Relaxed structures from a DFT study of a free-standing 1.21 nm thick (110) film of NiAl (Pm-3m); 6 atomic layers

They can include metastable forms, forms that only their symmetry keeps from distorting, and reference structures, such as a clean host or a free molecule. Many lattices were held, and may come from another functional.

A film (6 Al and 6 Ni atoms), relaxed in r2SCAN:
12
Lattice="2.8616 0 0 0 4.0469 0 0 0 25.1" pbc="T T F"
Al 1.431 0 7.415
Ni 0 2.023 7.593
Ni 0 0 9.529
Al 1.431 2.023 9.508
Al 1.431 0 11.541
Ni 0 2.023 11.527
Ni 0 0 13.573
Al 1.431 2.023 13.559
Al 1.431 0 15.592
Ni 0 2.023 15.571
Ni 0 0 17.507
Al 1.431 2.023 17.685
